Relaxed structures from a DFT study of these cases:
- the reaction Hf(NMe2)4 → Hf(NMe2)3* + NMe2* (Hf(NMe2)4 = tetrakis(dimethylamido)hafnium) at a full inhibitor layer of butanethiol (bound by BuSH → C4H9* + S* + ½ H2; 2.7 per nm²), less one molecule per cell, on bare W(110)
- tetrakis(dimethylamido)hafnium adsorbed on a full inhibitor layer of butanethiol (bound by BuSH → C4H9* + S* + ½ H2; 2.7 per nm²), less one molecule per cell, on bare W(110)
- the reaction Hf(NMe2)4 → C8H23HfN4* + H* (by C-H scission; Hf(NMe2)4 = tetrakis(dimethylamido)hafnium) at a full inhibitor layer of butanethiol (bound by BuSH → C4H9* + S* + ½ H2; 2.7 per nm²), less one molecule per cell, on bare W(110)
- the reaction Hf(NMe2)4 → Hf(NMe2)3* + NMe2* (Hf(NMe2)4 = tetrakis(dimethylamido)hafnium) at a full inhibitor layer of butanethiol (bound by BuSH → C4H9* + S* + ½ H2; 2.7 per nm²) on bare W(110)
- the reaction [S]* + Hf(NMe2)4 → NMe2* + [S]Hf(NMe2)3 (Hf(NMe2)4 = tetrakis(dimethylamido)hafnium) at a full inhibitor layer of butanethiol (bound by BuSH → C4H9* + S* + ½ H2; 2.7 per nm²), less one molecule per cell, on bare W(110)
- the reaction Hf(NMe2)4 → C8H23HfN4* + H* (by C-H scission; Hf(NMe2)4 = tetrakis(dimethylamido)hafnium) at a full inhibitor layer of butanethiol (bound by BuSH → C4H9* + S* + ½ H2; 2.7 per nm²) on bare W(110)
- tetrakis(dimethylamido)hafnium adsorbed on a full inhibitor layer of butanethiol (bound by BuSH → C4H9* + S* + ½ H2; 2.7 per nm²) on bare W(110)
- the reaction [S]* + Hf(NMe2)4 → NMe2* + [S]Hf(NMe2)3* (Hf(NMe2)4 = tetrakis(dimethylamido)hafnium) at a full inhibitor layer of butanethiol (bound by BuSH → C4H9* + S* + ½ H2; 2.7 per nm²) on bare W(110)

They can include metastable forms and reference structures, such as a clean host or a free molecule. Learned potentials proposed many of the starting structures, and made any amorphous part.

A slab (C24H60HfN4S4W84), relaxed in r2SCAN+rVV10 with the first 42 atoms held:
177
Lattice="12.9382 0 0 -5.9863 11.47 0 0 0 30" pbc="T T F"
W 3.862 0.273 6
W 11.586 0.819 6
W 6.373 1.365 6
W 1.159 1.912 6
W 8.883 2.458 6
W 3.669 3.004 6
W -1.545 3.55 6
W 6.179 4.096 6
W 0.965 4.643 6
W 8.69 5.189 6
W 3.476 5.735 6
W -1.738 6.281 6
W 5.986 6.827 6
W 0.772 7.374 6
W 8.497 7.92 6
W 3.283 8.466 6
W -1.931 9.012 6
W 5.793 9.558 6
W 0.579 10.104 6
W -4.635 10.651 6
W 3.09 11.197 6
W 0 0 8.235
W 7.724 0.546 8.235
W 2.51 1.092 8.235
W 10.235 1.639 8.235
W 5.021 2.185 8.235
W -0.193 2.731 8.235
W 7.531 3.277 8.235
W 2.317 3.823 8.235
W 10.042 4.37 8.235
W 4.828 4.916 8.235
W -0.386 5.462 8.235
W 7.338 6.008 8.235
W 2.124 6.554 8.235
W -3.09 7.101 8.235
W 4.635 7.647 8.235
W -0.579 8.193 8.235
W 7.145 8.739 8.235
W 1.931 9.285 8.235
W -3.283 9.832 8.235
W 4.441 10.378 8.235
W -0.772 10.924 8.235
W -1.538 3.538 10.411
W 0.576 10.113 10.448
W 3.871 0.265 10.47
W 11.587 0.82 10.472
W 6.369 1.362 10.468
W 1.161 1.906 10.476
W 8.883 2.451 10.478
W 3.67 2.985 10.492
W 6.186 4.108 10.49
W 0.977 4.637 10.461
W 8.704 5.195 10.464
W 3.472 5.752 10.495
W -1.742 6.285 10.492
W 5.969 6.834 10.463
W 0.77 7.37 10.482
W 8.484 7.917 10.48
W 3.268 8.471 10.462
W -1.943 9.005 10.493
W 5.784 9.557 10.476
W -4.628 10.659 10.495
W 3.09 11.202 10.474
W 7.788 0.514 12.649
W -0.201 2.742 12.617
W 7.548 3.237 12.632
W 2.341 3.868 12.648
W 10.053 4.318 12.594
W 4.779 4.875 12.642
W -0.43 5.45 12.637
W 7.138 8.75 12.632
W 1.918 9.241 12.611
W 4.458 10.406 12.639
W -0.775 10.927 12.624
W 2.58 1.085 12.69
W 10.272 1.627 12.7
W 5.08 2.205 12.719
W 7.333 6.06 12.691
W 2.094 6.556 12.711
W -3.116 7.103 12.716
W 4.627 7.699 12.73
W -0.588 8.265 12.657
W -3.338 9.793 12.736
W -5.949 11.449 12.673
C 9.474 0.372 14.407
C 4.374 0.907 14.401
S 1.384 2.443 14.401
S 8.519 4.686 14.384
S 5.648 6.233 14.427
S -1.386 6.822 14.418
C 2.731 7.904 14.432
C -5.079 9.956 14.417
H 10.542 2.345 14.561
H 5.501 2.85 14.591
H 1.62 5.937 14.563
H 2.258 8.914 14.65
H 8.376 0.225 14.661
H 3.308 0.742 14.689
H -2.815 9.864 14.7
H -5.67 10.882 14.701
H 3.964 10.872 14.734
H -1.112 11.408 14.706
H 3.764 8.037 14.819
H 7.198 9.131 14.79
C 10.017 1.54 15.215
C 4.912 2.065 15.222
C 1.999 6.829 15.218
C -3.812 9.942 15.271
H 9.18 2.124 15.612
H 4.078 2.655 15.613
H 1.047 7.231 15.577
H 11.874 0.681 15.849
H -3.837 7.851 15.761
H -3.712 10.905 15.781
H 6.709 1.109 15.867
H 3.636 5.626 15.914
H -0.971 3.202 16.156
H 5.47 8.401 16.191
C 11.047 1.246 16.294
C 5.886 1.674 16.322
C 2.768 6.137 16.337
C -3.763 8.808 16.288
H 6.947 3.56 16.431
H 1.52 4.366 16.407
H 1.165 9.608 16.431
H -1.609 8.827 16.5
H 4.478 9.748 16.761
C 11.561 2.535 16.922
H 8.291 8.889 16.926
H 5.365 0.984 16.995
H 3.151 6.909 17.015
C 5.328 9.107 17.023
H 10.592 0.602 17.057
C 6.415 2.873 17.093
C 1.893 5.139 17.084
C -2.5 8.866 17.13
H 6.218 9.759 17.059
H 2.36 10.697 17.168
H 10.755 3.069 17.433
C 1.477 10.081 17.378
H 1.028 5.626 17.541
H -0.584 2.34 17.646
H 5.597 3.429 17.56
H 6.147 6.674 17.721
H -2.461 9.79 17.715
H 0.667 10.767 17.668
H 0.214 7.78 17.829
H -2.448 8.026 17.824
H 7.103 2.561 17.882
H 2.455 4.638 17.876
N 5.097 8.424 18.276
N 1.744 9.117 18.422
C 6.095 7.411 18.538
H 7.102 7.845 18.644
C 0.567 8.329 18.715
H -0.27 8.961 19.05
H 9.169 1.381 19.261
H 11.549 0.818 19.366
Hf 3.531 9.063 19.414
H 3.059 6.424 19.547
H 5.868 6.881 19.465
H 0.771 7.6 19.502
H 7.974 0.208 19.849
H 6.051 10.68 19.931
N 3.973 10.992 19.895
C 8.987 0.589 20.006
C 11.311 0.014 20.078
C 3.14 6.504 20.643
H 9.017 1.067 20.996
H 3.94 5.813 20.95
N 3.415 7.871 21.04
H 11.459 0.424 21.088
H 2.194 6.129 21.06
C 3.555 8.025 22.467
H 3.768 9.065 22.714
H 4.374 7.405 22.863
H 2.639 7.729 23

A slab (C24H60HfN4S4W84), relaxed in r2SCAN+rVV10 with the first 42 atoms held:
177
Lattice="12.9382 0 0 -5.9863 11.47 0 0 0 30" pbc="T T F"
W 3.862 0.273 6
W 11.586 0.819 6
W 6.373 1.365 6
W 1.159 1.912 6
W 8.883 2.458 6
W 3.669 3.004 6
W -1.545 3.55 6
W 6.179 4.096 6
W 0.965 4.643 6
W 8.69 5.189 6
W 3.476 5.735 6
W -1.738 6.281 6
W 5.986 6.827 6
W 0.772 7.374 6
W 8.497 7.92 6
W 3.283 8.466 6
W -1.931 9.012 6
W 5.793 9.558 6
W 0.579 10.104 6
W -4.635 10.651 6
W 3.09 11.197 6
W 0 0 8.235
W 7.724 0.546 8.235
W 2.51 1.092 8.235
W 10.235 1.639 8.235
W 5.021 2.185 8.235
W -0.193 2.731 8.235
W 7.531 3.277 8.235
W 2.317 3.823 8.235
W 10.042 4.37 8.235
W 4.828 4.916 8.235
W -0.386 5.462 8.235
W 7.338 6.008 8.235
W 2.124 6.554 8.235
W -3.09 7.101 8.235
W 4.635 7.647 8.235
W -0.579 8.193 8.235
W 7.145 8.739 8.235
W 1.931 9.285 8.235
W -3.283 9.832 8.235
W 4.441 10.378 8.235
W -0.772 10.924 8.235
W -1.536 3.536 10.409
W 0.576 10.114 10.448
W 3.872 0.265 10.471
W 11.587 0.82 10.471
W 6.369 1.363 10.469
W 1.163 1.905 10.476
W 8.881 2.45 10.478
W 3.67 2.984 10.492
W 6.186 4.108 10.49
W 0.977 4.636 10.462
W 8.705 5.196 10.46
W 3.472 5.752 10.495
W -1.742 6.286 10.495
W 5.968 6.834 10.461
W 0.769 7.37 10.483
W 8.484 7.917 10.483
W 3.267 8.473 10.461
W -1.945 9.003 10.495
W 5.783 9.558 10.475
W -4.627 10.658 10.495
W 3.09 11.202 10.474
W -0.199 2.739 12.617
W 7.551 3.244 12.633
W 2.342 3.869 12.648
W 10.058 4.314 12.585
W 4.779 4.876 12.643
W -0.431 5.45 12.64
W 7.135 8.75 12.634
W 1.917 9.244 12.61
W 4.456 10.407 12.639
W -0.776 10.927 12.624
W 7.788 0.516 12.651
W 2.578 1.084 12.691
W 10.273 1.627 12.7
W 5.082 2.205 12.72
W 7.326 6.06 12.683
W 2.095 6.556 12.71
W -3.119 7.091 12.728
W 4.624 7.701 12.727
W -0.587 8.265 12.656
W -3.338 9.791 12.734
W -5.949 11.447 12.672
C 9.476 0.374 14.408
C 4.377 0.907 14.404
S 1.387 2.446 14.4
S 8.541 4.726 14.375
S 5.649 6.24 14.425
S -1.376 6.828 14.422
C 2.726 7.912 14.432
C -5.08 9.958 14.418
H 10.54 2.349 14.56
H 5.507 2.85 14.588
H 1.664 5.92 14.569
H 8.377 0.228 14.661
H 3.311 0.746 14.693
H 2.249 8.92 14.651
H -2.816 9.867 14.699
H -5.67 10.886 14.699
H 3.965 10.875 14.736
H -1.11 11.409 14.71
H 3.759 8.048 14.816
H 7.195 9.136 14.795
C 10.019 1.543 15.215
C 4.918 2.066 15.222
C 1.998 6.835 15.217
C -3.812 9.947 15.271
H 1.029 7.222 15.546
H 9.183 2.126 15.615
H 4.086 2.658 15.614
H 11.879 0.688 15.843
H -3.832 7.859 15.775
H -3.712 10.914 15.775
H 6.716 1.109 15.863
H 3.677 5.738 15.994
H -0.964 3.208 16.145
H 5.435 8.375 16.226
C 11.054 1.252 16.29
C 5.894 1.674 16.319
C -3.759 8.82 16.294
H 6.957 3.561 16.426
H 1.645 4.329 16.391
C 2.756 6.189 16.37
H -1.605 8.846 16.504
H 1.202 9.678 16.451
H 4.451 9.739 16.773
C 11.571 2.543 16.913
H -4.644 8.903 16.932
H 5.375 0.985 16.994
C 5.311 9.11 17.036
H 6.198 9.765 17.027
H 10.603 0.609 17.056
C 6.426 2.873 17.089
C 1.912 5.136 17.078
H 3.05 6.986 17.064
C -2.496 8.886 17.135
H 2.34 10.784 17.251
H 10.767 3.077 17.427
C 1.478 10.127 17.421
H 0.984 5.561 17.468
H -0.572 2.348 17.635
H 5.61 3.429 17.558
H -2.459 9.813 17.716
H 0.636 10.77 17.719
H 6.159 6.707 17.796
H 0.283 7.775 17.77
H -2.441 8.049 17.834
H 7.116 2.56 17.876
H 2.457 4.691 17.913
N 5.113 8.47 18.317
N 1.762 9.136 18.433
C 6.122 7.47 18.589
H 7.128 7.912 18.658
C 0.609 8.3 18.681
H -0.252 8.892 19.029
H 11.429 0.961 19.382
H 9.033 1.393 19.422
H 0.825 7.547 19.442
Hf 3.54 9.098 19.447
H 5.918 6.97 19.538
H 3.131 6.433 19.581
H 6.05 10.828 19.838
N 3.963 11.027 19.943
H 7.931 0.142 20.03
C 11.281 0.113 20.068
C 8.931 0.568 20.147
C 3.183 6.524 20.677
H 3.99 5.856 21.011
H 11.472 0.486 21.085
H 2.236 6.131 21.076
N 3.418 7.9 21.07
H 8.993 1.012 21.151
C 3.524 8.065 22.499
H 3.702 9.112 22.746
H 4.352 7.472 22.915
H 2.607 7.745 23.014

A slab (C24H60HfN4S4W84), relaxed in r2SCAN+rVV10 with the first 42 atoms held:
177
Lattice="12.9382 0 0 -5.9863 11.47 0 0 0 30" pbc="T T F"
W 3.862 0.273 6
W 11.586 0.819 6
W 6.373 1.365 6
W 1.159 1.912 6
W 8.883 2.458 6
W 3.669 3.004 6
W -1.545 3.55 6
W 6.179 4.096 6
W 0.965 4.643 6
W 8.69 5.189 6
W 3.476 5.735 6
W -1.738 6.281 6
W 5.986 6.827 6
W 0.772 7.374 6
W 8.497 7.92 6
W 3.283 8.466 6
W -1.931 9.012 6
W 5.793 9.558 6
W 0.579 10.104 6
W -4.635 10.651 6
W 3.09 11.197 6
W 0 0 8.235
W 7.724 0.546 8.235
W 2.51 1.092 8.235
W 10.235 1.639 8.235
W 5.021 2.185 8.235
W -0.193 2.731 8.235
W 7.531 3.277 8.235
W 2.317 3.823 8.235
W 10.042 4.37 8.235
W 4.828 4.916 8.235
W -0.386 5.462 8.235
W 7.338 6.008 8.235
W 2.124 6.554 8.235
W -3.09 7.101 8.235
W 4.635 7.647 8.235
W -0.579 8.193 8.235
W 7.145 8.739 8.235
W 1.931 9.285 8.235
W -3.283 9.832 8.235
W 4.441 10.378 8.235
W -0.772 10.924 8.235
W 3.883 0.26 10.448
W -1.543 3.555 10.421
W 11.59 0.827 10.477
W 6.371 1.361 10.47
W 1.168 1.909 10.473
W 8.882 2.455 10.475
W 3.678 3.011 10.484
W 6.178 4.105 10.508
W 0.98 4.638 10.467
W 8.693 5.191 10.476
W 3.475 5.724 10.505
W -1.744 6.284 10.476
W 5.969 6.829 10.471
W 0.769 7.366 10.485
W 8.48 7.926 10.466
W 3.267 8.465 10.465
W -1.938 9.011 10.482
W 5.794 9.579 10.462
W 0.587 10.102 10.453
W -4.637 10.663 10.483
W 3.094 11.195 10.479
W 7.803 0.494 12.628
W 2.565 1.095 12.576
W -0.251 2.794 12.606
W 10.02 4.343 12.636
W 4.702 7.704 12.611
W 7.172 8.762 12.601
W 4.471 10.38 12.644
W -0.772 10.921 12.631
W 0.039 0.037 12.722
W 10.259 1.641 12.69
W 5.078 2.139 12.734
W 7.498 3.22 12.651
W 2.302 3.84 12.705
W 4.782 4.836 12.728
W -0.411 5.457 12.655
W 7.356 6.05 12.734
W 2.059 6.575 12.735
W -3.126 7.14 12.659
W -0.6 8.245 12.651
W 1.941 9.188 12.665
W -3.314 9.846 12.726
H 3.021 5.18 13.816
C 9.48 0.371 14.395
S 1.234 2.038 14.357
S 8.42 4.58 14.422
S -1.511 6.756 14.39
C -5.073 9.968 14.389
H 10.545 2.353 14.543
S 5.603 6.377 14.473
C 4.963 0.809 14.639
H 2.468 9 14.647
H -0.969 11.127 14.58
H 8.389 0.214 14.655
C 2.218 7.883 14.673
H -2.812 9.933 14.695
H 3.982 10.881 14.728
H 7.224 10.852 14.697
H 7.237 9.114 14.75
H 3.195 7.522 15.026
H 3.948 0.879 15.058
C 10.02 1.546 15.195
C -3.814 9.999 15.252
H 6.856 1.626 15.376
H 3.722 2.878 15.536
H 5.378 3.735 15.494
H 9.181 2.128 15.586
H 0.36 8.406 15.622
H -3.87 7.914 15.714
H -3.733 10.973 15.745
H 11.888 0.721 15.832
C 5.967 1.116 15.769
C 4.333 3.74 15.787
H 0.788 6.738 15.849
C 1.211 7.745 15.813
H 4.867 8.95 15.797
H 0.881 10.639 15.908
H 1.865 5.002 16.018
H -0.959 3.219 16.173
C 11.048 1.264 16.276
C -3.792 8.859 16.26
H 5.497 1.818 16.464
N 3.87 4.696 16.528
H -1.654 8.808 16.515
H 6.056 9.953 16.643
C 0.401 11.363 16.579
C 5.231 9.24 16.787
C 11.539 2.554 16.922
C 2.451 4.625 16.862
H 8.24 8.942 16.869
H 10.601 0.605 17.028
H 2.146 3.589 17.04
H -0.498 10.866 16.961
H 8.053 3.334 17.106
H 9.17 5.569 17.091
C -2.552 8.869 17.133
H 2.268 9.092 17.108
C 1.826 8.091 17.164
H 4.428 9.787 17.306
H 8.225 0.731 17.374
H 10.714 3.09 17.399
Hf 5.401 6.086 17.374
H 2.666 7.411 17.364
N 5.667 8.091 17.539
C 7.314 0.246 17.735
H -0.641 2.352 17.681
H 6.395 3.212 17.681
H 2.248 5.226 17.746
N 7.176 5.166 17.657
H -2.495 9.783 17.731
C 7.337 3.741 17.833
H 8.299 6.931 17.801
H -2.535 8.018 17.815
C 8.436 5.853 17.859
H 0.01 8.738 18.144
C 0.823 8.028 18.307
H 1.622 10.833 18.304
H 6.829 0.937 18.429
H 0.376 7.032 18.381
H 7.181 9.094 18.638
H 7.703 3.493 18.841
H 8.867 5.612 18.843
C 6.273 8.494 18.799
H 4.911 3.753 19.163
N 4.445 5.81 19.162
H 1.283 8.263 19.268
H 6.551 7.624 19.402
H 5.583 9.103 19.401
H 3.724 7.752 19.497
C 4.386 4.497 19.767
H 3.345 4.151 19.882
C 3.728 6.77 19.969
H 2.681 6.466 20.117
H 4.843 4.488 20.768
H 4.175 6.872 20.971

A slab (C24H60HfN4S4W84), relaxed in r2SCAN+rVV10 with the first 42 atoms held:
177
Lattice="12.9382 0 0 -5.9863 11.47 0 0 0 30" pbc="T T F"
W 3.862 0.273 6
W 11.586 0.819 6
W 6.373 1.365 6
W 1.159 1.912 6
W 8.883 2.458 6
W 3.669 3.004 6
W -1.545 3.55 6
W 6.179 4.096 6
W 0.965 4.643 6
W 8.69 5.189 6
W 3.476 5.735 6
W -1.738 6.281 6
W 5.986 6.827 6
W 0.772 7.374 6
W 8.497 7.92 6
W 3.283 8.466 6
W -1.931 9.012 6
W 5.793 9.558 6
W 0.579 10.104 6
W -4.635 10.651 6
W 3.09 11.197 6
W 0 0 8.235
W 7.724 0.546 8.235
W 2.51 1.092 8.235
W 10.235 1.639 8.235
W 5.021 2.185 8.235
W -0.193 2.731 8.235
W 7.531 3.277 8.235
W 2.317 3.823 8.235
W 10.042 4.37 8.235
W 4.828 4.916 8.235
W -0.386 5.462 8.235
W 7.338 6.008 8.235
W 2.124 6.554 8.235
W -3.09 7.101 8.235
W 4.635 7.647 8.235
W -0.579 8.193 8.235
W 7.145 8.739 8.235
W 1.931 9.285 8.235
W -3.283 9.832 8.235
W 4.441 10.378 8.235
W -0.772 10.924 8.235
W 3.875 0.247 10.432
W -1.551 3.559 10.433
W 0.583 10.107 10.448
W 11.588 0.825 10.48
W 6.371 1.348 10.466
W 1.158 1.922 10.467
W 8.884 2.458 10.483
W 3.674 3.021 10.484
W 6.193 4.118 10.5
W 0.97 4.638 10.452
W 8.693 5.189 10.477
W 3.467 5.716 10.522
W -1.746 6.284 10.475
W 5.967 6.819 10.48
W 0.776 7.365 10.489
W 8.481 7.925 10.467
W 3.278 8.471 10.454
W -1.93 9.025 10.485
W 5.796 9.576 10.463
W -4.64 10.661 10.48
W 3.091 11.195 10.477
W 2.575 1.089 12.548
W 7.784 0.494 12.641
W 5.057 2.175 12.574
W -0.238 2.792 12.612
W -0.393 5.445 12.644
W -3.106 7.126 12.65
W 4.685 7.69 12.632
W -0.588 8.26 12.621
W 7.185 8.753 12.591
W 1.935 9.205 12.646
W 4.475 10.373 12.64
W 0.044 0.031 12.728
W 10.259 1.636 12.684
W 7.513 3.234 12.659
W 10.017 4.346 12.657
W 7.382 6.03 12.741
W 2.076 6.6 12.69
W -3.291 9.865 12.725
W 2.337 3.802 12.779
W 4.758 4.87 12.789
W -0.715 10.936 12.809
C 9.479 0.328 14.348
S 1.153 1.879 14.346
S -1.445 6.794 14.356
C -5.011 9.934 14.393
H 4.427 2.03 14.55
N 3.619 4.043 14.506
S 8.381 4.54 14.529
S 5.668 6.402 14.474
H 8.386 0.192 14.614
H 10.613 2.239 14.643
H -2.757 10.146 14.584
C 2.263 8.007 14.667
H 2.23 9.146 14.657
H 3.945 10.803 14.664
H 7.227 10.785 14.674
H 7.375 9.049 14.787
H 3.296 7.863 15.006
C -0.664 11.173 15.037
C 10.055 1.426 15.235
C 4.238 2.918 15.194
H 2.812 5.858 15.157
C -3.735 10.141 15.199
H 4.315 0.059 15.255
H -0.672 10.104 15.308
H 6.863 1.196 15.527
C 3.126 4.912 15.577
H 0.912 6.599 15.648
H -3.741 11.171 15.567
H 9.238 2.001 15.681
H 5.167 3.228 15.677
H 11.872 0.443 15.77
C 1.314 7.604 15.807
H 0.437 8.259 15.794
H 5.421 8.536 15.921
C 6.248 0.432 16.027
H 3.559 2.491 15.95
H -2.74 8.408 16.001
H 2.264 4.442 16.073
H 1.87 10.473 16.219
C 11.049 0.952 16.282
H 3.91 5.091 16.319
H -2.944 6.223 16.251
C -3.445 9.166 16.346
H -0.872 2.849 16.49
H -4.365 8.639 16.614
H 5.623 0.993 16.733
Hf 7.155 5.837 16.675
H 10.559 0.203 16.914
C 5.775 8.725 16.935
H 6.31 9.688 16.937
C 1.144 10.982 16.861
C 11.584 2.099 17.123
H -2.157 4.972 17.195
H 2.836 6.977 17.193
C 1.969 7.647 17.184
H 6.949 3.018 17.327
C -2.844 5.827 17.262
H 0.519 10.185 17.281
H -1.94 10.375 17.346
N 6.632 7.663 17.429
H 2.365 8.65 17.377
H 8.454 1.062 17.628
H 4.893 8.854 17.583
C -2.881 9.871 17.575
H 10.773 2.592 17.667
N 8.803 5.451 17.797
H -0.62 1.752 17.852
H 5.286 2.764 17.877
N 5.916 4.779 17.853
H -2.358 6.601 17.876
C 7.852 0.227 17.996
C 6.189 3.369 18.033
H -3.58 10.623 17.952
H 0.606 6.24 18.111
C 0.994 7.248 18.284
H 0.136 7.926 18.308
H -2.696 9.156 18.38
H 2.532 11.022 18.539
H 3.951 4.688 18.62
H 4.696 6.3 18.618
H 7.135 0.634 18.714
C 4.893 5.239 18.767
C 7.069 8.028 18.771
H 7.604 8.988 18.766
H 6.556 3.153 19.047
C 8.923 4.959 19.149
H 9.513 4.031 19.194
H 7.729 7.273 19.196
H 1.463 7.264 19.271
H 6.204 8.148 19.441
H 7.943 4.764 19.584
H 5.197 5.084 19.814
H 9.438 5.691 19.791

A slab (C24H60HfN4S4W84), relaxed in r2SCAN+rVV10 with the first 42 atoms held:
177
Lattice="12.9382 0 0 -5.9863 11.47 0 0 0 30" pbc="T T F"
W 3.862 0.273 6
W 11.586 0.819 6
W 6.373 1.365 6
W 1.159 1.912 6
W 8.883 2.458 6
W 3.669 3.004 6
W -1.545 3.55 6
W 6.179 4.096 6
W 0.965 4.643 6
W 8.69 5.189 6
W 3.476 5.735 6
W -1.738 6.281 6
W 5.986 6.827 6
W 0.772 7.374 6
W 8.497 7.92 6
W 3.283 8.466 6
W -1.931 9.012 6
W 5.793 9.558 6
W 0.579 10.104 6
W -4.635 10.651 6
W 3.09 11.197 6
W 0 0 8.235
W 7.724 0.546 8.235
W 2.51 1.092 8.235
W 10.235 1.639 8.235
W 5.021 2.185 8.235
W -0.193 2.731 8.235
W 7.531 3.277 8.235
W 2.317 3.823 8.235
W 10.042 4.37 8.235
W 4.828 4.916 8.235
W -0.386 5.462 8.235
W 7.338 6.008 8.235
W 2.124 6.554 8.235
W -3.09 7.101 8.235
W 4.635 7.647 8.235
W -0.579 8.193 8.235
W 7.145 8.739 8.235
W 1.931 9.285 8.235
W -3.283 9.832 8.235
W 4.441 10.378 8.235
W -0.772 10.924 8.235
W 3.875 0.252 10.425
W -1.547 3.562 10.423
W 11.593 0.822 10.483
W 6.385 1.36 10.468
W 1.164 1.922 10.465
W 8.891 2.451 10.49
W 3.674 3.023 10.485
W 6.192 4.121 10.495
W 0.971 4.633 10.451
W 8.691 5.188 10.48
W 3.468 5.72 10.516
W -1.747 6.274 10.477
W 5.966 6.825 10.476
W 0.771 7.362 10.485
W 8.48 7.923 10.465
W 3.267 8.482 10.464
W -1.939 9.008 10.476
W 5.8 9.575 10.461
W 0.583 10.114 10.469
W -4.634 10.657 10.491
W 3.089 11.2 10.489
W 2.586 1.081 12.571
W 5.046 2.19 12.568
W -0.258 2.778 12.606
W 7.503 3.207 12.649
W -0.392 5.448 12.642
W -3.121 7.131 12.64
W 4.699 7.7 12.61
W -0.598 8.215 12.64
W 7.187 8.768 12.606
W 4.456 10.383 12.647
W -0.752 10.884 12.626
W 0.054 0.034 12.709
W 10.255 1.617 12.656
W 10.033 4.313 12.685
W 7.39 6.027 12.742
W 2.067 6.591 12.685
W 1.941 9.194 12.654
W -3.279 9.863 12.724
W 7.699 0.513 12.768
W 2.331 3.8 12.779
W 4.75 4.88 12.79
S 1.173 1.933 14.335
S -1.513 6.743 14.374
C -5.031 9.893 14.427
C 9.837 0.354 14.508
N 3.618 4.055 14.513
S 8.39 4.467 14.493
S 5.651 6.441 14.456
H 4.482 2.062 14.57
H -0.472 10.769 14.615
C 0.608 11.163 14.63
C 2.273 7.936 14.665
H 2.48 9.047 14.677
H -2.846 10.338 14.723
H 4.191 10.739 14.659
H 7.298 10.786 14.742
H 7.285 9.044 14.795
H 8.795 0.287 14.86
H 1.093 10.226 14.918
H 3.276 7.633 14.986
C 4.27 2.953 15.21
H 2.631 5.778 15.162
C -3.751 9.897 15.262
H 11.695 0.935 15.433
H 10.543 2.237 15.38
H -3.47 8.871 15.51
C 10.632 1.156 15.562
C 3.101 4.904 15.587
H 5.191 3.294 15.691
H 0.834 6.655 15.69
H 7.392 1.345 15.848
C 1.287 7.645 15.806
H 0.443 8.342 15.754
H 5.416 8.791 15.793
C 6.628 0.564 15.91
H 5.687 1.101 16.031
H 3.599 2.512 15.965
H 2.345 4.353 16.163
H 1.654 0.236 16.271
H 3.906 5.214 16.261
Hf 7.528 6.199 16.373
C -3.892 10.741 16.533
H 4.098 0.052 16.636
H -1.746 5.12 16.711
C 5.736 8.887 16.833
H 9.749 4.135 16.945
C 10.231 0.862 17.007
H -1.902 7.584 17.042
H 6.101 9.915 16.984
H 0.186 10.28 17.039
H 1.882 10.673 16.987
H 7.818 3.241 17.08
N 9.43 6.214 17.132
C 0.889 11.117 17.109
H 4.151 11.248 17.142
H 9.241 1.283 17.207
H 2.752 6.982 17.233
C 1.943 7.721 17.183
N 6.745 7.909 17.177
H -4.616 10.228 17.175
C 10.26 5.034 17.291
H 2.425 8.696 17.306
C -2.584 10.966 17.267
N 6.541 4.854 17.522
H 4.845 8.769 17.469
H -2.099 10.027 17.541
C -2.805 7.374 17.636
H -3.442 8.256 17.61
H 6.243 2.788 17.729
H 12.225 0.946 17.848
C 7.049 3.53 17.799
H 11.385 2.494 17.853
C 11.249 1.419 17.994
H 3.247 0.074 18.18
H 5.001 6.129 18.177
H 0.459 6.513 18.203
H 4.642 4.398 18.312
H -2.405 4.886 18.347
C 0.956 7.481 18.317
H 0.175 8.246 18.326
C 5.434 5.155 18.408
C 6.769 0.263 18.495
C 7.066 8.028 18.597
H 5.789 0.717 18.656
H 7.524 1.034 18.66
H -2.48 7.222 18.678
H 7.476 3.454 18.811
H 7.53 8.998 18.832
H 7.754 7.242 18.92
H 10.944 1.249 19.028
H 6.156 7.946 19.208
H 1.449 7.495 19.291
H 0.923 10.967 19.261
H 5.748 5.157 19.463
